Relaxed crystal structures

YFeCo3B (P6/mmm), relaxed in r2SCAN:
{"group": "P6/mmm", "cell": {"a": 5.062, "c": 6.803}, "sites": [["Y", "1a", 0, 0, 0], ["Y", "1b", 0, 0, 0.5], ["Fe", "2c", "1/3", "2/3", 0], ["Co", "6i", 0.5, 0, 0.287], ["B", "2d", "1/3", "2/3", 0.5]]}

Mn4FeCo2 (I4/mmm), relaxed in r2SCAN:
{"group": "I4/mmm", "cell": {"a": 2.878, "c": 21.758}, "sites": [["Fe", "2a", 0, 0, 0], ["Co", "4e", 0, 0, 0.4365], ["Mn", "4e", 0, 0, 0.1307], ["Mn", "4e", 0, 0, 0.2924]]}

Mn2FeCo2 (I4/mmm), relaxed in r2SCAN:
{"group": "I4/mmm", "cell": {"a": 2.914, "c": 14.189}, "sites": [["Fe", "2a", 0, 0, 0], ["Co", "4e", 0, 0, 0.4041], ["Mn", "4e", 0, 0, 0.1971]]}

Mn4FeCo2 (P4/nmm), relaxed in r2SCAN:
{"group": "P4/nmm", "origin": 2, "cell": {"a": 2.939, "c": 20.223}, "sites": [["Mn", "2c", 0.25, 0.25, 0.0375], ["Co", "2c", 0.25, 0.25, 0.8941], ["Mn", "2c", 0.25, 0.25, 0.1746], ["Mn", "2c", 0.25, 0.25, 0.7518], ["Fe", "2c", 0.25, 0.25, 0.3262], ["Co", "2c", 0.25, 0.25, 0.6095], ["Mn", "2c", 0.25, 0.25, 0.4625]]}

Mn4FeCo3 (P4/nmm), relaxed in r2SCAN:
{"group": "P4/nmm", "origin": 2, "cell": {"a": 2.934, "c": 22.717}, "sites": [["Mn", "2c", 0.25, 0.25, 0.0333], ["Co", "2c", 0.25, 0.25, 0.9055], ["Mn", "2c", 0.25, 0.25, 0.1555], ["Mn", "2c", 0.25, 0.25, 0.7782], ["Co", "2c", 0.25, 0.25, 0.2849], ["Fe", "2c", 0.25, 0.25, 0.6556], ["Co", "2c", 0.25, 0.25, 0.4041], ["Mn", "2c", 0.25, 0.25, 0.533]]}

Mn4FeCo2Pt (P4/nmm), relaxed in r2SCAN:
{"group": "P4/nmm", "origin": 2, "cell": {"a": 2.934, "c": 24.454}, "sites": [["Mn", "2c", 0.25, 0.25, 0.0369], ["Pt", "2c", 0.25, 0.25, 0.8924], ["Mn", "2c", 0.25, 0.25, 0.1771], ["Mn", "2c", 0.25, 0.25, 0.7586], ["Co", "2c", 0.25, 0.25, 0.299], ["Fe", "2c", 0.25, 0.25, 0.6448], ["Co", "2c", 0.25, 0.25, 0.4104], ["Mn", "2c", 0.25, 0.25, 0.5307]]}

Ti3FeCo2 (P4/mmm), relaxed in r2SCAN:
{"group": "P4/mmm", "cell": {"a": 2.983, "c": 8.969}, "sites": [["Fe", "1a", 0, 0, 0], ["Co", "2g", 0, 0, 0.3348], ["Ti", "2h", 0.5, 0.5, 0.1634], ["Ti", "1d", 0.5, 0.5, 0.5]]}

FeCo2Al3 (P4/mmm), relaxed in r2SCAN:
{"group": "P4/mmm", "cell": {"a": 2.791, "c": 9.053}, "sites": [["Fe", "1a", 0, 0, 0], ["Co", "2g", 0, 0, 0.3398], ["Al", "2h", 0.5, 0.5, 0.179], ["Al", "1d", 0.5, 0.5, 0.5]]}

Mn4FeCo2Al (P4/nmm), relaxed in r2SCAN:
{"group": "P4/nmm", "origin": 2, "cell": {"a": 2.887, "c": 24.469}, "sites": [["Mn", "2c", 0.25, 0.25, 0.0352], ["Al", "2c", 0.25, 0.25, 0.8951], ["Mn", "2c", 0.25, 0.25, 0.1738], ["Mn", "2c", 0.25, 0.25, 0.7622], ["Co", "2c", 0.25, 0.25, 0.2972], ["Fe", "2c", 0.25, 0.25, 0.6466], ["Co", "2c", 0.25, 0.25, 0.4094], ["Mn", "2c", 0.25, 0.25, 0.5312]]}

Mn6FeCo3 (P4/nmm), relaxed in r2SCAN:
{"group": "P4/nmm", "origin": 2, "cell": {"a": 2.949, "c": 29.13}, "sites": [["Mn", "2c", 0.25, 0.25, 0.0259], ["Co", "2c", 0.25, 0.25, 0.9265], ["Mn", "2c", 0.25, 0.25, 0.1209], ["Mn", "2c", 0.25, 0.25, 0.8273], ["Co", "2c", 0.25, 0.25, 0.2203], ["Mn", "2c", 0.25, 0.25, 0.7323], ["Mn", "2c", 0.25, 0.25, 0.3193], ["Co", "2c", 0.25, 0.25, 0.6309], ["Fe", "2c", 0.25, 0.25, 0.4138], ["Mn", "2c", 0.25, 0.25, 0.5325]]}

Mn4FeCo2 (P4/nmm), relaxed in r2SCAN:
{"group": "P4/nmm", "origin": 2, "cell": {"a": 2.913, "c": 20.917}, "sites": [["Fe", "2c", 0.25, 0.25, 0.036], ["Co", "2c", 0.25, 0.25, 0.9008], ["Mn", "2c", 0.25, 0.25, 0.1694], ["Mn", "2c", 0.25, 0.25, 0.7573], ["Co", "2c", 0.25, 0.25, 0.3103], ["Mn", "2c", 0.25, 0.25, 0.6234], ["Mn", "2c", 0.25, 0.25, 0.456]]}

Mn4FeCo2 (R-3m), relaxed in r2SCAN:
{"group": "R-3m", "cell": {"a": 2.709, "c": 42.449}, "sites": [["Fe", "3a", 0, 0, 0], ["Co", "6c", 0, 0, 0.2885], ["Mn", "6c", 0, 0, 0.4248], ["Mn", "6c", 0, 0, 0.1416]]}
